Relaxed crystal structures

ScHf (P-6m2), relaxed in r2SCAN:
{"group": "P-6m2", "cell": {"a": 3.239, "c": 5.094}, "sites": [["Sc", "1a", 0, 0, 0], ["Hf", "1d", "1/3", "2/3", 0.5]]}

Sc2Hf3Si3 (P63/mcm), relaxed in r2SCAN:
{"group": "P6_3/mcm", "cell": {"a": 7.842, "c": 5.536}, "sites": [["Sc", "4d", "1/3", "2/3", 0], ["Hf", "6g", 0.249, 0, 0.25], ["Si", "6g", 0.6111, 0, 0.25]]}

Sc3Hf2Si3 (P63/mcm), relaxed in r2SCAN:
{"group": "P6_3/mcm", "cell": {"a": 7.879, "c": 5.705}, "sites": [["Hf", "4d", "1/3", "2/3", 0], ["Sc", "6g", 0.2439, 0, 0.25], ["Si", "6g", 0.6039, 0, 0.25]]}

ScHfGe (I4/mmm), relaxed in r2SCAN:
{"group": "I4/mmm", "cell": {"a": 4.031, "c": 15}, "sites": [["Sc", "4e", 0, 0, 0.3243], ["Hf", "4c", 0, 0.5, 0], ["Ge", "4e", 0, 0, 0.1373]]}

ScHfSb (I4/mmm), relaxed in r2SCAN:
{"group": "I4/mmm", "cell": {"a": 4.155, "c": 15.773}, "sites": [["Sc", "4e", 0, 0, 0.327], ["Hf", "4c", 0, 0.5, 0], ["Sb", "4e", 0, 0, 0.1397]]}

Sc2Hf2ZrGe3 (Cmcm), relaxed in r2SCAN:
{"group": "Cmcm", "cell": {"a": 13.811, "b": 7.917, "c": 5.624}, "sites": [["Sc", "8e", 0.3341, 0, 0], ["Zr", "4c", 0, 0.2429, 0.25], ["Hf", "8g", 0.1252, 0.8761, 0.25], ["Ge", "4c", 0, 0.613, 0.25], ["Ge", "8g", 0.3041, 0.6944, 0.25]]}

ScHfZrAl (Pmmm), relaxed in r2SCAN:
{"group": "Pmmm", "cell": {"a": 4.369, "b": 4.336, "c": 4.36}, "sites": [["Al", "1a", 0, 0, 0], ["Sc", "1f", 0.5, 0.5, 0], ["Hf", "1g", 0, 0.5, 0.5], ["Zr", "1d", 0.5, 0, 0.5]]}

Sc2Hf2TaSi3 (Cmcm), relaxed in PBEsol:
{"group": "Cmcm", "cell": {"a": 13.22, "b": 7.829, "c": 5.388}, "sites": [["Sc", "8e", 0.332, 0, 0], ["Ta", "4c", 0, 0.2626, 0.25], ["Hf", "8g", 0.1195, 0.8783, 0.25], ["Si", "4c", 0, 0.6062, 0.25], ["Si", "8g", 0.3072, 0.6959, 0.25]]}

Sc2Hf2ZrSi3 (Cmcm), relaxed in r2SCAN:
{"group": "Cmcm", "cell": {"a": 13.671, "b": 7.845, "c": 5.563}, "sites": [["Sc", "8e", 0.3339, 0, 0], ["Zr", "4c", 0, 0.2449, 0.25], ["Hf", "8g", 0.1258, 0.8753, 0.25], ["Si", "4c", 0, 0.6131, 0.25], ["Si", "8g", 0.3044, 0.694, 0.25]]}

Sc2Hf2ZrSi3 (P4/mbm), relaxed in r2SCAN:
{"group": "P4/mbm", "cell": {"a": 6.97, "c": 12.546}, "sites": [["Zr", "2a", 0, 0, 0], ["Zr", "2b", 0, 0, 0.5], ["Hf", "8k", 0.1701, 0.6701, 0.142], ["Sc", "8k", 0.3331, 0.8331, 0.3503], ["Si", "4e", 0, 0, 0.2403], ["Si", "4g", 0.3743, 0.8743, 0], ["Si", "4h", 0.1271, 0.6271, 0.5]]}

Sc2Hf2ZrSi3 (Cmcm), relaxed in r2SCAN:
{"group": "Cmcm", "cell": {"a": 13.752, "b": 7.86, "c": 5.638}, "sites": [["Hf", "8e", 0.335, 0, 0], ["Zr", "4c", 0, 0.2474, 0.25], ["Sc", "8g", 0.1243, 0.8767, 0.25], ["Si", "4c", 0, 0.6079, 0.25], ["Si", "8g", 0.3028, 0.6962, 0.25]]}
